Relaxed structures from a DFT study of CH2OH adsorbed on Si-terminated NiSi2(111)

They can include metastable forms and reference structures, such as a clean host or a free molecule. Learned potentials proposed many of the starting structures, and made any amorphous part.

A slab (CH3Ni36OSi72), relaxed in rev-vdW-DF2 with the first 54 atoms held:
113
Lattice="11.5344 0 0 -5.7672 9.9891 0 0 0 27.5" pbc="T T F"
Si 0 2.22 6
Si 3.845 2.22 6
Si 7.69 2.22 6
Si -1.922 5.55 6
Si 1.922 5.55 6
Si 5.767 5.55 6
Si -3.845 8.879 6
Si 0 8.879 6
Si 3.845 8.879 6
Ni 1.922 1.11 6.785
Ni 5.767 1.11 6.785
Ni 9.612 1.11 6.785
Ni 0 4.44 6.785
Ni 3.845 4.44 6.785
Ni 7.69 4.44 6.785
Ni -1.922 7.769 6.785
Ni 1.922 7.769 6.785
Ni 5.767 7.769 6.785
Si 0 0 7.57
Si 3.845 0 7.57
Si 7.69 0 7.57
Si -1.922 3.33 7.57
Si 1.922 3.33 7.57
Si 5.767 3.33 7.57
Si -3.845 6.659 7.57
Si 0 6.659 7.57
Si 3.845 6.659 7.57
Si 1.922 1.11 9.139
Si 5.767 1.11 9.139
Si 9.612 1.11 9.139
Si 0 4.44 9.139
Si 3.845 4.44 9.139
Si 7.69 4.44 9.139
Si -1.922 7.769 9.139
Si 1.922 7.769 9.139
Si 5.767 7.769 9.139
Ni 0 0 9.924
Ni 3.845 0 9.924
Ni 7.69 0 9.924
Ni -1.922 3.33 9.924
Ni 1.922 3.33 9.924
Ni 5.767 3.33 9.924
Ni -3.845 6.659 9.924
Ni 0 6.659 9.924
Ni 3.845 6.659 9.924
Si 0 2.22 10.709
Si 3.845 2.22 10.709
Si 7.69 2.22 10.709
Si -1.922 5.55 10.709
Si 1.922 5.55 10.709
Si 5.767 5.55 10.709
Si -3.845 8.879 10.709
Si 0 8.879 10.709
Si 3.845 8.879 10.709
Si -1.889 3.312 12.274
Si 1.955 3.311 12.277
Si 5.8 3.312 12.273
Si -3.812 6.64 12.278
Si 0.032 6.64 12.273
Si 3.878 6.64 12.273
Si -5.732 9.97 12.273
Si -1.891 9.969 12.274
Si 1.956 9.97 12.263
Ni 0.032 2.196 13.061
Ni 3.883 2.197 13.062
Ni 7.725 2.192 13.055
Ni -1.886 5.53 13.067
Ni 1.959 5.534 13.062
Ni 5.802 5.53 13.066
Ni -3.809 8.858 13.069
Ni 0.042 8.863 13.057
Ni 3.875 8.864 13.057
Si 7.728 4.413 13.832
Si -1.879 7.75 13.833
Si 5.8 7.751 13.835
Si 1.959 1.091 13.855
Si 5.807 1.089 13.854
Si 9.648 1.09 13.858
Si 0.04 4.415 13.851
Si 3.88 4.416 13.854
Si 1.961 7.75 13.853
Si 0.051 2.184 15.446
Si 3.905 2.185 15.447
Si 7.746 2.189 15.432
Si 1.98 5.524 15.447
Si 0.059 8.847 15.434
Si 3.899 8.853 15.434
Si -1.862 5.515 15.467
Si 5.816 5.516 15.462
Si -3.789 8.848 15.467
Ni 7.744 4.397 16.112
Ni -1.852 7.743 16.117
Ni 5.807 7.746 16.12
Ni 1.979 1.083 16.162
Ni 5.827 1.076 16.164
Ni 9.665 1.082 16.169
Ni 0.065 4.402 16.154
Ni 3.894 4.402 16.162
Ni 1.981 7.742 16.163
Si -1.882 3.317 16.901
Si 1.976 3.297 16.873
Si 5.835 3.305 16.891
Si -3.798 6.631 16.899
Si 0.046 6.634 16.891
Si 3.91 6.634 16.895
Si -5.715 9.946 16.896
Si -1.866 9.946 16.89
Si 1.979 9.959 16.865
C -3.725 6.678 18.829
H -1.776 6.595 19.017
H -3.853 7.734 19.144
H 6.957 6.097 19.216
O -2.546 6.09 19.353

A slab (CH3Ni36OSi72), relaxed in rev-vdW-DF2 with the first 54 atoms held:
113
Lattice="11.5344 0 0 -5.7672 9.9891 0 0 0 27.5" pbc="T T F"
Si 0 2.22 6
Si 3.845 2.22 6
Si 7.69 2.22 6
Si -1.922 5.55 6
Si 1.922 5.55 6
Si 5.767 5.55 6
Si -3.845 8.879 6
Si 0 8.879 6
Si 3.845 8.879 6
Ni 1.922 1.11 6.785
Ni 5.767 1.11 6.785
Ni 9.612 1.11 6.785
Ni 0 4.44 6.785
Ni 3.845 4.44 6.785
Ni 7.69 4.44 6.785
Ni -1.922 7.769 6.785
Ni 1.922 7.769 6.785
Ni 5.767 7.769 6.785
Si 0 0 7.57
Si 3.845 0 7.57
Si 7.69 0 7.57
Si -1.922 3.33 7.57
Si 1.922 3.33 7.57
Si 5.767 3.33 7.57
Si -3.845 6.659 7.57
Si 0 6.659 7.57
Si 3.845 6.659 7.57
Si 1.922 1.11 9.139
Si 5.767 1.11 9.139
Si 9.612 1.11 9.139
Si 0 4.44 9.139
Si 3.845 4.44 9.139
Si 7.69 4.44 9.139
Si -1.922 7.769 9.139
Si 1.922 7.769 9.139
Si 5.767 7.769 9.139
Ni 0 0 9.924
Ni 3.845 0 9.924
Ni 7.69 0 9.924
Ni -1.922 3.33 9.924
Ni 1.922 3.33 9.924
Ni 5.767 3.33 9.924
Ni -3.845 6.659 9.924
Ni 0 6.659 9.924
Ni 3.845 6.659 9.924
Si 0 2.22 10.709
Si 3.845 2.22 10.709
Si 7.69 2.22 10.709
Si -1.922 5.55 10.709
Si 1.922 5.55 10.709
Si 5.767 5.55 10.709
Si -3.845 8.879 10.709
Si 0 8.879 10.709
Si 3.845 8.879 10.709
Si -1.889 3.312 12.262
Si 1.957 3.311 12.274
Si 5.799 3.31 12.274
Si -3.811 6.641 12.274
Si 0.033 6.64 12.273
Si 3.878 6.64 12.277
Si -5.734 9.968 12.274
Si -1.889 9.969 12.278
Si 1.955 9.968 12.274
Ni 0.029 2.203 13.053
Ni 3.881 2.199 13.068
Ni 7.733 2.204 13.054
Ni -1.887 5.521 13.06
Ni 1.954 5.527 13.062
Ni 5.807 5.527 13.061
Ni -3.809 8.857 13.067
Ni 0.036 8.857 13.066
Ni 3.88 8.863 13.064
Si 1.955 1.091 13.827
Si 5.811 1.09 13.828
Si -1.884 7.742 13.837
Si 9.65 1.091 13.853
Si 0.038 4.416 13.857
Si 3.883 4.421 13.855
Si 7.728 4.416 13.857
Si 1.963 7.745 13.853
Si 5.803 7.744 13.854
Si 0.052 2.191 15.431
Si 7.747 2.19 15.431
Si -1.867 5.517 15.438
Si 1.973 5.512 15.447
Si 5.828 5.513 15.447
Si 3.901 8.853 15.448
Si 3.901 2.192 15.47
Si -3.794 8.843 15.465
Si 0.062 8.842 15.463
Ni 1.963 1.084 16.105
Ni 5.837 1.083 16.107
Ni -1.866 7.726 16.126
Ni 9.668 1.082 16.163
Ni 0.054 4.405 16.168
Ni 3.901 4.415 16.162
Ni 7.747 4.405 16.168
Ni 1.986 7.732 16.16
Ni 5.816 7.732 16.162
Si -1.867 3.297 16.864
Si 1.982 3.278 16.899
Si 5.817 3.277 16.899
Si -3.779 6.635 16.895
Si 0.045 6.634 16.895
Si 3.9 6.626 16.872
Si -5.701 9.966 16.891
Si -1.866 9.954 16.886
Si 1.966 9.966 16.89
C 3.889 0.012 18.802
H -2.78 9.457 19.146
O 3.89 1.378 19.228
H -0.982 9.453 19.156
H 3.898 1.405 20.199
